Relaxed structures: I4/mcm CuAl2(110) on Pnma TiSi(001)

7 cells of CuAl2(110) on 6 of TiSi(001), with [1-12] along [1-30]; the film is strained by +0.6% and −1.1% in the plane and +0.2% along its normal. The learned potential PET-MAD placed the film on the substrate, for up to three pairs of terminations. DFT then relaxed up to 6 Å on each side of the interface, with the rest of the substrate held and the rest of the film rigid, and the same atoms of each slab alone.

The interface (84 Al, 42 Cu, 60 Si and 60 Ti atoms), relaxed in r2SCAN+rVV10:
246
Lattice="10.8808 6.4998 0 -10.8808 6.4998 0 0 0 38.4" pbc="T T F"
Si -8.162 6.716 7.341
Si -4.535 6.716 7.341
Si -0.908 6.716 7.341
Si 2.719 6.716 7.341
Si 6.346 6.716 7.341
Si 9.973 6.716 7.341
Ti -2.723 1.908 7.439
Ti 0.904 1.908 7.439
Ti -6.35 8.408 7.439
Ti -2.723 8.408 7.439
Ti 0.904 8.408 7.439
Ti 4.531 8.408 7.439
Si -4.536 3.554 8.266
Si -0.909 3.554 8.266
Si 2.718 3.554 8.266
Si -4.536 10.054 8.266
Si -0.909 10.054 8.266
Si 2.718 10.054 8.266
Ti -6.349 5.382 8.501
Ti -2.722 5.382 8.501
Ti 0.905 5.382 8.501
Ti 4.532 5.382 8.501
Ti 8.159 5.382 8.501
Ti 0.905 11.882 8.501
Ti -0.908 1.163 9.789
Si -2.721 2.981 9.823
Si 0.906 2.981 9.823
Si 4.533 2.981 9.823
Ti -8.162 7.663 9.789
Ti -4.535 7.663 9.789
Ti -0.908 7.663 9.789
Ti 2.719 7.663 9.789
Ti 6.346 7.663 9.789
Si -2.721 9.481 9.823
Si 0.906 9.481 9.823
Si 4.533 9.481 9.823
Ti -4.534 4.403 10.948
Ti -0.907 4.403 10.948
Ti 2.72 4.403 10.948
Ti 6.347 4.403 10.948
Si -9.975 6.213 10.9
Si -6.348 6.213 10.9
Si -2.721 6.213 10.9
Si 0.906 6.213 10.9
Si 4.533 6.213 10.9
Si 8.16 6.213 10.9
Ti -0.907 10.903 10.948
Ti 2.72 10.903 10.948
Ti -2.72 2.107 12.236
Ti 0.907 2.107 12.236
Ti -6.347 8.607 12.236
Ti -2.72 8.607 12.236
Ti 0.907 8.607 12.236
Ti 4.534 8.607 12.236
Si -8.161 6.786 12.319
Si -4.534 6.786 12.319
Si -0.907 6.786 12.319
Si 2.72 6.786 12.319
Si 6.347 6.786 12.319
Si 9.974 6.786 12.319
Si -4.534 3.536 13.369
Si -0.907 3.536 13.369
Si 2.72 3.536 13.369
Ti 4.531 5.343 13.42
Ti 8.16 5.346 13.44
Ti -6.343 5.351 13.448
Si -4.534 10.036 13.369
Si -0.907 10.036 13.369
Si 2.72 10.036 13.369
Ti 0.907 11.849 13.441
Ti -2.716 5.359 13.46
Ti 0.903 5.359 13.459
Ti -0.91 1.143 14.717
Ti -8.138 7.638 14.706
Ti -4.515 7.644 14.738
Ti -0.901 7.643 14.74
Ti 6.349 7.646 14.694
Ti 2.677 7.655 14.713
Si -2.719 2.967 14.827
Si 0.91 2.958 14.822
Si 4.539 2.967 14.805
Si 0.897 9.475 14.838
Si 4.534 9.463 14.816
Si -2.714 9.464 14.855
Si -9.99 6.223 15.833
Si 4.477 6.245 15.772
Si 8.177 6.213 15.829
Ti 2.714 4.401 15.947
Si -6.287 6.208 15.857
Si -2.691 6.233 15.886
Si 0.886 6.226 15.895
Ti 2.728 10.924 15.905
Ti -4.519 4.378 15.998
Ti -0.904 4.372 15.978
Ti 6.336 4.402 15.956
Ti -0.9 10.901 15.984
Si 6.327 6.788 17.146
Ti -2.768 2.111 17.234
Ti 0.954 2.078 17.223
Si -8.133 6.762 17.177
Ti -6.339 8.598 17.186
Ti 4.526 8.624 17.214
Si 9.961 6.823 17.286
Ti -2.693 8.649 17.322
Ti 0.882 8.639 17.28
Si -4.493 6.819 17.389
Si 2.688 6.839 17.377
Si -0.896 6.787 17.456
Ti 4.516 5.335 18.175
Ti -2.715 5.157 18.287
Si 2.753 10.084 18.277
Si -0.826 3.391 18.405
Si 2.771 3.435 18.388
Ti 0.938 5.179 18.379
Si -4.635 10.004 18.441
Si -0.909 10.076 18.449
Ti 0.954 11.927 18.387
Si -4.586 3.519 18.457
Ti -6.342 5.447 18.456
Ti 8.116 5.455 18.467
Al -8.342 7.646 19.54
Al 6.192 7.636 19.452
Al -0.224 1.162 19.737
Al -5.67 7.92 19.748
Al -3.087 7.227 19.974
Al -2.547 2.809 20.058
Al 1.207 9.541 20.109
Al 4.333 9.706 20.099
Al -1.143 5.462 20.293
Al 1.166 6.938 20.329
Al -2.869 9.871 20.293
Al 3.06 4.969 20.352
Al 5.862 5.179 20.38
Al -0.646 11.584 20.468
Al -4.204 4.737 20.996
Al -8.804 5.567 21.186
Al 0.688 3.808 21.254
Al 8.167 6.565 21.299
Al 3.715 7.475 21.631
Al -0.956 8.391 21.598
Cu -7.227 7.479 21.94
Cu 1.322 1.478 22.018
Cu -1.025 1.929 22.019
Cu -4.826 6.988 21.979
Al -5.624 9.369 21.964
Cu 2.887 9.851 22.195
Cu -3.361 2.378 22.264
Cu -2.526 6.48 22.327
Cu 5.235 9.377 22.32
Cu 4.464 5.161 22.422
Cu -0.175 6.114 22.406
Cu 0.568 10.336 22.359
Cu -1.755 10.702 22.421
Cu 6.831 4.646 22.471
Cu 2.133 5.68 22.451
Al -6.43 5.229 22.873
Al 2.797 3.272 23.022
Al -1.73 4.184 22.963
Al -0.205 12.699 23.026
Al 6.046 7.028 23.063
Al 1.37 8.016 23.102
Al -3.267 8.765 23.116
Al -2.292 1.426 24.346
Al 0.297 2.383 24.291
Al -8.523 7.026 24.252
Al -5.923 7.898 24.315
Al -4.324 3.386 24.391
Al 0.794 5.041 24.449
Al -3.869 6.021 24.373
Al -1.237 7.083 24.432
Al 3.908 8.87 24.383
Al 1.894 10.867 24.412
Al 5.453 4.101 24.494
Al 8.127 5.272 24.46
Al 3.457 6.202 24.477
Al -0.72 9.722 24.456
Al 2.896 3.311 25.732
Al -1.767 4.239 25.732
Al -6.43 5.168 25.732
Al 6.005 7.025 25.732
Al 1.342 7.953 25.732
Al -3.321 8.882 25.732
Al -0.212 12.596 25.732
Cu 1.342 1.454 26.512
Cu -0.99 1.917 26.505
Cu -3.321 2.382 26.512
Cu 6.782 4.703 26.505
Cu 4.45 5.168 26.512
Cu 2.119 5.632 26.505
Cu -0.213 6.096 26.512
Cu -2.544 6.56 26.505
Cu -4.876 7.025 26.512
Cu -7.207 7.489 26.505
Cu 5.228 9.346 26.505
Cu 2.896 9.81 26.512
Cu 0.565 10.274 26.505
Cu -1.767 10.739 26.512
Al 0.565 3.775 27.262
Al -4.098 4.704 27.262
Al -8.761 5.632 27.262
Al 8.337 6.561 27.262
Al 3.674 7.489 27.262
Al -0.989 8.418 27.262
Al -5.652 9.346 27.262
Al 0.024 0.941 28.599
Al 2.66 1.969 28.599
Al -2.003 2.897 28.599
Al 3.132 4.656 28.599
Al -1.531 5.584 28.599
Al 5.769 5.683 28.599
Al -6.194 6.513 28.599
Al 1.106 6.612 28.599
Al -3.557 7.54 28.599
Al 6.241 8.37 28.599
Al 1.578 9.298 28.599
Al -3.085 10.227 28.599
Al 4.215 10.326 28.599
Al -0.448 11.254 28.599
Al 0.563 3.776 29.984
Al -4.1 4.704 29.984
Al -8.763 5.633 29.984
Al 8.335 6.561 29.984
Al 3.672 7.49 29.984
Al -0.991 8.418 29.984
Al -5.654 9.347 29.984
Cu 1.342 1.454 30.697
Cu -0.991 1.919 30.709
Cu -3.322 2.382 30.697
Cu 6.781 4.704 30.709
Cu 4.45 5.168 30.697
Cu 2.118 5.633 30.709
Cu -0.213 6.096 30.697
Cu -2.545 6.561 30.709
Cu -4.876 7.025 30.697
Cu -7.208 7.49 30.709
Cu 5.227 9.347 30.709
Cu 2.896 9.81 30.697
Cu 0.564 10.275 30.709
Cu -1.767 10.739 30.697
Al 2.893 3.314 31.155
Al -1.77 4.243 31.155
Al -6.434 5.171 31.155
Al 6.002 7.028 31.155
Al 1.338 7.957 31.155
Al -3.325 8.885 31.155
Al -0.216 12.6 31.155

The strained slab of I4/mcm CuAl2(110) alone (84 Al and 42 Cu atoms), relaxed in r2SCAN+rVV10:
126
Lattice="10.8808 6.4998 0 -10.8808 6.4998 0 0 0 24" pbc="T T F"
Al 0.047 0.959 6.492
Al 2.655 1.979 6.492
Al -2.008 2.907 6.492
Al 3.156 4.673 6.492
Al -1.507 5.601 6.492
Al 5.764 5.693 6.492
Al -6.17 6.53 6.492
Al 1.101 6.622 6.492
Al -3.562 7.55 6.492
Al 6.265 8.387 6.492
Al 1.602 9.316 6.492
Al -3.061 10.244 6.492
Al 4.21 10.336 6.492
Al -0.453 11.264 6.492
Al 0.575 3.79 7.709
Al -4.089 4.719 7.709
Al -8.752 5.647 7.709
Al 8.347 6.576 7.709
Al 3.683 7.504 7.709
Al -0.98 8.433 7.709
Al -5.643 9.361 7.709
Cu 1.352 1.469 8.643
Cu -0.98 1.933 8.643
Cu -3.311 2.397 8.643
Cu 6.792 4.719 8.643
Cu 4.461 5.183 8.643
Cu 2.129 5.648 8.643
Cu -0.203 6.111 8.643
Cu -2.534 6.576 8.643
Cu -4.866 7.04 8.643
Cu -7.197 7.505 8.643
Cu 5.238 9.362 8.643
Cu 2.906 9.825 8.643
Cu 0.575 10.29 8.643
Cu -1.757 10.754 8.643
Al 2.906 3.326 9.334
Al -1.757 4.255 9.334
Al -6.42 5.183 9.334
Al 6.015 7.04 9.334
Al 1.352 7.969 9.334
Al -3.311 8.897 9.334
Al -0.203 12.611 9.334
Al -2.295 1.397 10.746
Al 0.339 2.468 10.747
Al -4.324 3.397 10.747
Al 5.477 4.183 10.746
Al 0.814 5.112 10.746
Al 8.111 5.254 10.747
Al -3.849 6.04 10.746
Al 3.448 6.183 10.747
Al -8.512 6.969 10.746
Al -1.215 7.111 10.747
Al -5.878 8.04 10.747
Al 3.923 8.826 10.746
Al -0.74 9.754 10.746
Al 1.893 10.825 10.747
Al 2.91 3.324 12.067
Al -1.753 4.253 12.067
Al -6.417 5.181 12.067
Al 6.019 7.038 12.067
Al 1.356 7.967 12.067
Al -3.308 8.896 12.067
Al -0.199 12.61 12.067
Cu 1.355 1.467 12.847
Cu -0.976 1.931 12.84
Cu -3.308 2.396 12.847
Cu 6.796 4.717 12.84
Cu 4.464 5.181 12.847
Cu 2.132 5.645 12.84
Cu -0.199 6.11 12.847
Cu -2.531 6.574 12.84
Cu -4.862 7.038 12.847
Cu -7.194 7.503 12.84
Cu 5.241 9.36 12.84
Cu 2.91 9.824 12.847
Cu 0.578 10.288 12.84
Cu -1.754 10.753 12.847
Al 0.579 3.789 13.598
Al -4.085 4.717 13.598
Al -8.748 5.646 13.598
Al 8.351 6.574 13.598
Al 3.687 7.503 13.598
Al -0.976 8.431 13.598
Al -5.639 9.36 13.598
Al 0.037 0.955 14.934
Al 2.674 1.983 14.934
Al -1.989 2.911 14.934
Al 3.146 4.669 14.934
Al -1.518 5.598 14.934
Al 5.783 5.697 14.934
Al -6.181 6.526 14.934
Al 1.119 6.625 14.934
Al -3.544 7.554 14.934
Al 6.255 8.383 14.934
Al 1.591 9.312 14.934
Al -3.072 10.241 14.934
Al 4.228 10.34 14.934
Al -0.435 11.268 14.934
Al 0.577 3.789 16.319
Al -4.087 4.718 16.319
Al -8.75 5.646 16.319
Al 8.349 6.575 16.319
Al 3.685 7.503 16.319
Al -0.978 8.432 16.319
Al -5.641 9.361 16.319
Cu 1.355 1.467 17.032
Cu -0.978 1.932 17.044
Cu -3.308 2.396 17.032
Cu 6.795 4.718 17.044
Cu 4.464 5.181 17.032
Cu 2.131 5.646 17.044
Cu -0.199 6.11 17.032
Cu -2.532 6.575 17.044
Cu -4.863 7.038 17.032
Cu -7.195 7.503 17.044
Cu 5.24 9.361 17.044
Cu 2.909 9.824 17.032
Cu 0.577 10.289 17.044
Cu -1.754 10.753 17.032
Al 2.906 3.328 17.491
Al -1.757 4.256 17.491
Al -6.42 5.185 17.491
Al 6.015 7.042 17.491
Al 1.352 7.971 17.491
Al -3.311 8.899 17.491
Al -0.203 12.613 17.491

The interface (84 Al, 42 Cu, 60 Si and 60 Ti atoms), relaxed in r2SCAN+rVV10:
246
Lattice="10.8808 6.4998 0 -10.8808 6.4998 0 0 0 38.4" pbc="T T F"
Si -8.162 6.716 7.332
Si -4.535 6.716 7.332
Si -0.908 6.716 7.332
Si 2.719 6.716 7.332
Si 6.346 6.716 7.332
Si 9.973 6.716 7.332
Ti -2.723 1.908 7.43
Ti 0.904 1.908 7.43
Ti -6.35 8.408 7.43
Ti -2.723 8.408 7.43
Ti 0.904 8.408 7.43
Ti 4.531 8.408 7.43
Si -4.536 3.554 8.257
Si -0.909 3.554 8.257
Si 2.718 3.554 8.257
Si -4.536 10.054 8.257
Si -0.909 10.054 8.257
Si 2.718 10.054 8.257
Ti -6.349 5.382 8.492
Ti -2.722 5.382 8.492
Ti 0.905 5.382 8.492
Ti 4.532 5.382 8.492
Ti 8.159 5.382 8.492
Ti 0.905 11.882 8.492
Ti -0.908 1.163 9.78
Si -2.721 2.981 9.815
Si 0.906 2.981 9.815
Si 4.533 2.981 9.815
Ti -8.162 7.663 9.78
Ti -4.535 7.663 9.78
Ti -0.908 7.663 9.78
Ti 2.719 7.663 9.78
Ti 6.346 7.663 9.78
Si -2.721 9.481 9.815
Si 0.906 9.481 9.815
Si 4.533 9.481 9.815
Ti -4.534 4.403 10.94
Ti -0.907 4.403 10.94
Ti 2.72 4.403 10.94
Ti 6.347 4.403 10.94
Si -9.975 6.213 10.891
Si -6.348 6.213 10.891
Si -2.721 6.213 10.891
Si 0.906 6.213 10.891
Si 4.533 6.213 10.891
Si 8.16 6.213 10.891
Ti -0.907 10.903 10.94
Ti 2.72 10.903 10.94
Ti -2.72 2.107 12.227
Ti 0.907 2.107 12.227
Ti -6.347 8.607 12.227
Ti -2.72 8.607 12.227
Ti 0.907 8.607 12.227
Ti 4.534 8.607 12.227
Si -8.161 6.786 12.31
Si -4.534 6.786 12.31
Si -0.907 6.786 12.31
Si 2.72 6.786 12.31
Si 6.347 6.786 12.31
Si 9.974 6.786 12.31
Si -4.534 3.536 13.36
Si -0.907 3.536 13.36
Si 2.72 3.536 13.36
Ti -6.35 5.347 13.414
Ti 4.532 5.339 13.416
Ti 8.167 5.339 13.418
Ti -2.718 5.361 13.448
Si -4.534 10.036 13.36
Si -0.907 10.036 13.36
Si 2.72 10.036 13.36
Ti 0.906 5.36 13.462
Ti 0.905 11.858 13.454
Ti -0.893 1.155 14.721
Ti -0.882 7.641 14.732
Ti 2.708 7.633 14.726
Ti -8.178 7.659 14.71
Ti -4.52 7.656 14.692
Ti 6.347 7.653 14.703
Si -2.719 2.974 14.799
Si 0.897 2.973 14.844
Si 4.534 2.963 14.798
Si -2.701 9.458 14.825
Si 0.907 9.459 14.837
Si 4.532 9.47 14.778
Si -6.38 6.247 15.773
Si 4.531 6.185 15.796
Si 8.203 6.222 15.783
Ti -4.53 4.422 15.905
Ti 6.366 4.388 15.922
Si -9.963 6.243 15.873
Si 0.869 6.2 15.918
Si -2.675 6.258 15.865
Ti 2.722 10.906 15.902
Ti -0.931 4.391 15.979
Ti 2.72 4.372 15.96
Ti -0.894 10.896 15.982
Ti 4.6 8.566 17.116
Ti -2.744 2.143 17.187
Si 2.743 6.722 17.241
Si -4.557 6.825 17.178
Si 6.377 6.756 17.174
Ti -6.345 8.61 17.18
Ti 0.868 2.16 17.301
Si 9.976 6.812 17.349
Ti 0.938 8.614 17.291
Ti -2.693 8.655 17.28
Si -8.16 6.829 17.374
Si -0.9 6.825 17.483
Ti -6.334 5.269 18.173
Ti 8.154 5.31 18.253
Si 2.911 9.931 18.317
Ti 0.993 11.684 18.333
Si 2.794 3.438 18.401
Si -4.579 3.514 18.36
Si -1.05 3.569 18.434
Ti -2.893 5.433 18.359
Ti 4.62 5.361 18.378
Si -4.595 10.001 18.357
Ti 0.942 5.237 18.523
Si -0.898 9.983 18.509
Cu -4.4 7.802 19.306
Cu 2.827 7.507 19.378
Al 6.363 7.778 19.456
Al 0.055 0.782 19.843
Al 1.358 9.342 20.077
Cu -2.979 3.374 20.204
Cu -6.626 9.039 20.178
Al -2.984 9.889 20.206
Al -1.221 5.382 20.314
Cu 1.733 2.723 20.425
Al 3.012 4.977 20.412
Al -6.154 6.618 20.438
Cu -2.107 7.666 20.37
Cu -5.263 4.237 20.531
Cu -7.708 4.672 20.457
Cu -1.433 11.832 20.547
Cu 7.054 5.773 20.624
Cu 0.497 7.139 20.569
Cu -0.634 2.978 20.681
Cu 4.711 6.605 20.78
Cu 0.853 11.572 20.897
Al -3.648 5.96 21.281
Al 8.597 7.658 21.255
Al 3.984 8.884 21.299
Al -8.556 6.97 21.404
Al 5.433 4.23 21.491
Al -0.705 9.514 21.573
Al 0.851 4.868 21.665
Al -4.272 3.128 22.571
Al 3.024 3.188 22.645
Al -5.79 7.948 22.648
Al 0.45 2.153 22.732
Al -1.659 4.079 22.693
Al -6.295 5.108 22.691
Al -1.062 6.811 22.697
Al 1.517 7.846 22.743
Al -3.142 8.611 22.663
Al 2.003 10.511 22.744
Al -2.738 11.361 22.735
Al 6.167 6.939 22.75
Al -0.176 12.548 22.792
Al 3.543 5.909 22.871
Al -3.679 5.933 24.002
Al 8.708 7.772 24.01
Al 4.064 8.741 24.042
Al 5.582 4.103 24.139
Al -8.381 6.894 24.08
Al 0.951 5.015 24.216
Al -0.611 9.623 24.163
Cu 1.722 2.7 24.836
Cu -0.624 3.134 24.837
Cu -2.948 3.596 24.762
Cu -5.255 4.104 24.801
Cu -7.59 4.567 24.819
Cu 7.175 5.931 24.845
Cu -4.489 8.257 24.783
Cu -6.824 8.725 24.819
Cu 0.952 11.511 24.843
Cu -1.385 11.956 24.845
Cu 4.861 6.439 24.888
Cu 2.517 6.889 24.863
Cu 0.177 7.329 24.866
Cu -2.163 7.762 24.854
Al 0.177 0.831 25.619
Al 3.285 4.546 25.619
Al -1.378 5.474 25.619
Al -6.041 6.403 25.619
Al 6.394 8.26 25.619
Al 1.731 9.188 25.619
Al -2.932 10.117 25.619
Al 2.741 1.694 26.941
Al -1.922 2.623 26.941
Al 0.719 3.694 26.939
Al -3.944 4.622 26.939
Al 5.85 5.408 26.941
Al -8.607 5.551 26.939
Al 1.186 6.337 26.941
Al 8.491 6.479 26.939
Al -3.477 7.265 26.941
Al 3.828 7.408 26.939
Al -0.835 8.336 26.939
Al -5.499 9.265 26.939
Al 4.295 10.051 26.941
Al -0.368 10.98 26.941
Al 0.172 0.835 28.34
Al 3.281 4.549 28.34
Al -1.382 5.478 28.34
Al -6.046 6.406 28.34
Al 6.39 8.263 28.34
Al 1.726 9.192 28.34
Al -2.937 10.12 28.34
Cu 1.727 2.692 29.039
Cu -0.603 3.156 29.036
Cu -2.936 3.62 29.039
Cu -5.266 4.085 29.036
Cu -7.599 4.549 29.039
Cu 7.169 5.942 29.036
Cu 4.836 6.406 29.039
Cu 2.506 6.871 29.036
Cu 0.173 7.335 29.039
Cu -2.158 7.799 29.036
Cu -4.49 8.263 29.039
Cu -6.821 8.728 29.036
Cu 0.951 11.513 29.036
Cu -1.382 11.977 29.039
Al -2.159 1.298 29.947
Al 5.613 4.084 29.947
Al 0.95 5.012 29.947
Al -3.714 5.941 29.947
Al -8.377 6.869 29.947
Al 4.059 8.726 29.947
Al -0.605 9.655 29.947
Al 0.414 2.188 31.178
Al -4.249 3.117 31.178
Al 3.034 3.194 31.179
Al -1.629 4.122 31.179
Al 8.186 4.974 31.178
Al -6.292 5.051 31.179
Al 3.523 5.902 31.178
Al -1.14 6.831 31.178
Al 6.143 6.908 31.179
Al -5.803 7.759 31.178
Al 1.48 7.836 31.179
Al -3.184 8.765 31.179
Al 1.969 10.545 31.178
Al -0.075 12.479 31.179

The strained slab of I4/mcm CuAl2(110) alone (84 Al and 42 Cu atoms), relaxed in r2SCAN+rVV10:
126
Lattice="10.8808 6.4998 0 -10.8808 6.4998 0 0 0 24" pbc="T T F"
Al 0.203 0.845 6.409
Al 3.312 4.56 6.409
Al -1.351 5.488 6.409
Al -6.015 6.417 6.409
Al 6.421 8.274 6.409
Al 1.757 9.202 6.409
Al -2.906 10.131 6.409
Cu 1.757 2.703 6.937
Cu -0.574 3.167 6.914
Cu -2.906 3.631 6.936
Cu -5.238 4.095 6.914
Cu -7.569 4.559 6.936
Cu 7.198 5.952 6.914
Cu 4.866 6.417 6.936
Cu 2.534 6.881 6.913
Cu 0.203 7.345 6.936
Cu -2.129 7.81 6.914
Cu -4.46 8.274 6.936
Cu -6.792 8.738 6.914
Cu 0.98 11.524 6.914
Cu -1.352 11.988 6.936
Al -2.129 1.31 7.644
Al 5.643 4.095 7.644
Al 0.98 5.024 7.644
Al -3.683 5.952 7.643
Al -8.346 6.881 7.644
Al 4.089 8.738 7.644
Al -0.574 9.666 7.644
Al 0.437 2.194 9.035
Al -4.226 3.123 9.035
Al 3.078 3.212 9.035
Al -1.585 4.14 9.035
Al 8.209 4.98 9.035
Al -6.248 5.068 9.035
Al 3.546 5.909 9.035
Al -1.118 6.837 9.035
Al 6.187 6.926 9.035
Al -5.781 7.766 9.035
Al 1.524 7.854 9.035
Al -3.139 8.783 9.035
Al 1.991 10.551 9.035
Al -0.03 12.497 9.035
Al -2.128 1.31 10.381
Al 5.643 4.095 10.381
Al 0.98 5.024 10.381
Al -3.683 5.952 10.38
Al -8.346 6.881 10.381
Al 4.089 8.738 10.381
Al -0.574 9.666 10.381
Cu 1.757 2.702 11.137
Cu -2.906 3.631 11.137
Cu -7.569 4.559 11.137
Cu 4.866 6.417 11.137
Cu 0.203 7.345 11.137
Cu -4.46 8.274 11.137
Cu -1.352 11.988 11.137
Cu -0.574 3.166 11.154
Cu -5.237 4.095 11.154
Cu 7.198 5.952 11.154
Cu 2.535 6.88 11.154
Cu -2.129 7.809 11.154
Cu -6.792 8.737 11.154
Cu 0.98 11.523 11.154
Al 0.203 0.844 11.929
Al 3.312 4.558 11.929
Al -1.351 5.487 11.929
Al -6.014 6.415 11.929
Al 6.421 8.272 11.929
Al 1.758 9.201 11.929
Al -2.905 10.13 11.929
Al 0.746 3.706 13.249
Al -3.918 4.635 13.249
Al -8.581 5.563 13.249
Al 8.518 6.492 13.249
Al 3.854 7.42 13.249
Al -0.809 8.349 13.249
Al -5.472 9.277 13.249
Al 2.768 1.707 13.251
Al -1.896 2.635 13.251
Al 5.876 5.421 13.251
Al 1.213 6.349 13.251
Al -3.45 7.278 13.251
Al 4.322 10.064 13.251
Al -0.341 10.992 13.251
Al 0.199 0.848 14.65
Al 3.308 4.562 14.65
Al -1.356 5.49 14.65
Al -6.019 6.419 14.65
Al 6.416 8.276 14.65
Al 1.753 9.204 14.65
Al -2.91 10.133 14.65
Cu 1.754 2.704 15.349
Cu -0.577 3.169 15.346
Cu -2.909 3.633 15.349
Cu -5.24 4.098 15.346
Cu -7.572 4.561 15.349
Cu 7.195 5.955 15.346
Cu 4.863 6.418 15.349
Cu 2.532 6.883 15.346
Cu 0.2 7.347 15.349
Cu -2.131 7.812 15.346
Cu -4.464 8.276 15.349
Cu -6.794 8.74 15.346
Cu 0.978 11.526 15.346
Cu -1.355 11.99 15.349
Al -2.132 1.311 16.257
Al 5.64 4.096 16.257
Al 0.976 5.025 16.257
Al -3.687 5.953 16.257
Al -8.35 6.882 16.257
Al 4.085 8.739 16.257
Al -0.578 9.668 16.257
Al 0.441 2.201 17.488
Al -4.222 3.129 17.488
Al 3.061 3.206 17.489
Al -1.602 4.135 17.489
Al 8.213 4.986 17.488
Al -6.266 5.063 17.489
Al 3.55 5.915 17.488
Al -1.113 6.843 17.488
Al 6.17 6.92 17.489
Al -5.777 7.772 17.488
Al 1.506 7.849 17.489
Al -3.157 8.778 17.489
Al 1.995 10.558 17.488
Al -0.048 12.492 17.489
